Relaxed crystal structures

Ba2ZrSnO6 (Fm-3m), relaxed in r2SCAN:
{"group": "Fm-3m", "cell": {"a": 8.331}, "sites": [["Zr", "4a", 0, 0, 0], ["Sn", "4b", 0.5, 0.5, 0.5], ["Ba", "8c", 0.25, 0.25, 0.25], ["O", "24e", 0.2514, 0, 0]]}

Ba2CeZrO6 (C2/m), relaxed in r2SCAN:
{"group": "C2/m", "cell": {"a": 10.529, "b": 6.084, "c": 6.128, "beta": 125.41}, "sites": [["Ba", "4i", 0.2493, 0, 0.7449], ["Ce", "2a", 0, 0, 0], ["Zr", "2d", 0, 0.5, 0.5], ["O", "4i", 0.2582, 0, 0.1964], ["O", "8j", 0.0332, 0.2569, 0.2922]]}

La2HgZrO6 (Pnnm), relaxed in r2SCAN:
{"group": "Pnnm", "cell": {"a": 5.757, "b": 5.796, "c": 9.711}, "sites": [["La", "4e", 0, 0, 0.2785], ["Hg", "2c", 0, 0.5, 0], ["Zr", "2d", 0, 0.5, 0.5], ["O", "4g", 0.2952, 0.3105, 0], ["O", "8h", 0.1994, 0.3369, 0.3487]]}

Hg2ZrOF6 (Fd-3m), relaxed in r2SCAN:
{"group": "Fd-3m", "origin": 2, "cell": {"a": 10.287}, "sites": [["Zr", "8a", 0.125, 0.125, 0.125], ["O", "8b", 0.375, 0.375, 0.375], ["Hg", "16d", 0.5, 0.5, 0.5], ["F", "48f", 0.3209, 0.125, 0.125]]}

La2CdZrO6 (P21/c), relaxed in r2SCAN:
{"group": "P2_1/n", "cell": {"a": 5.766, "b": 6.012, "c": 8.328, "beta": 90.59}, "sites": [["Zr", "2c", 0.5, 0, 0.5], ["Cd", "2b", 0.5, 0, 0], ["La", "4e", 0.9836, 0.0546, 0.2534], ["O", "4e", 0.1221, 0.4454, 0.2359], ["O", "4e", 0.7054, 0.3163, 0.0567], ["O", "4e", 0.6811, 0.2881, 0.4292]]}

Cd2ZrSnO6 (R3), relaxed in r2SCAN:
{"group": "R3", "cell": {"a": 5.545, "c": 14.29}, "sites": [["Sn", "3a", 0, 0, 0], ["Zr", "3a", 0, 0, 0.5021], ["Cd", "3a", 0, 0, 0.2767], ["Cd", "3a", 0, 0, 0.7718], ["O", "9b", 0.0627, 0.3425, 0.0741], ["O", "9b", 0.6517, 0.9346, 0.5758]]}

Ba2ZrGeO6 (Fm-3m), relaxed in r2SCAN:
{"group": "Fm-3m", "cell": {"a": 8.087}, "sites": [["Zr", "4a", 0, 0, 0], ["Ge", "4b", 0.5, 0.5, 0.5], ["Ba", "8c", 0.25, 0.25, 0.25], ["O", "24e", 0.2607, 0, 0]]}

La2ZnZrO6 (P21/c), relaxed in r2SCAN:
{"group": "P2_1/n", "cell": {"a": 5.674, "b": 5.817, "c": 8.109, "beta": 90.43}, "sites": [["Zr", "2c", 0.5, 0, 0.5], ["Zn", "2b", 0.5, 0, 0], ["La", "4e", 0.9875, 0.0476, 0.2515], ["O", "4e", 0.1005, 0.4661, 0.2476], ["O", "4e", 0.7044, 0.3001, 0.0511], ["O", "4e", 0.6999, 0.2936, 0.4452]]}

Ba2ZrGeO6 (P63/mmc), relaxed in r2SCAN:
{"group": "P6_3/mmc", "cell": {"a": 5.8, "c": 18.947}, "sites": [["Ba", "2a", 0, 0, 0], ["Ba", "4f", "1/3", "2/3", 0.1399], ["Ba", "2d", "1/3", "2/3", 0.75], ["Zr", "4f", "1/3", "2/3", 0.5633], ["Ge", "4e", 0, 0, 0.1811], ["O", "6g", 0.5, 0, 0], ["O", "6h", 0.1449, 0.2898, 0.25], ["O", "12k", 0.8411, 0.6822, 0.1276]]}

Sr2ZrGeO6 (P63/mmc), relaxed in r2SCAN:
{"group": "P6_3/mmc", "cell": {"a": 5.663, "c": 18.767}, "sites": [["Sr", "2a", 0, 0, 0], ["Sr", "4f", "1/3", "2/3", 0.1451], ["Sr", "2d", "1/3", "2/3", 0.75], ["Zr", "4f", "1/3", "2/3", 0.5638], ["Ge", "4e", 0, 0, 0.1813], ["O", "6g", 0.5, 0, 0], ["O", "6h", 0.1501, 0.3002, 0.25], ["O", "12k", 0.8406, 0.6812, 0.129]]}

Ba2ZrGeO6 (R-3m), relaxed in r2SCAN:
{"group": "R-3m", "cell": {"a": 5.827, "c": 42.903}, "sites": [["Ge", "3a", 0, 0, 0], ["Ge", "6c", 0, 0, 0.0596], ["Zr", "3b", 0, 0, 0.5], ["Zr", "6c", 0, 0, 0.7763], ["Ba", "6c", 0, 0, 0.6898], ["Ba", "6c", 0, 0, 0.4098], ["Ba", "6c", 0, 0, 0.1388], ["O", "18h", 0.1452, 0.8548, 0.0283], ["O", "18h", 0.8415, 0.1585, 0.082], ["O", "18h", 0.5017, 0.4983, 0.1382]]}
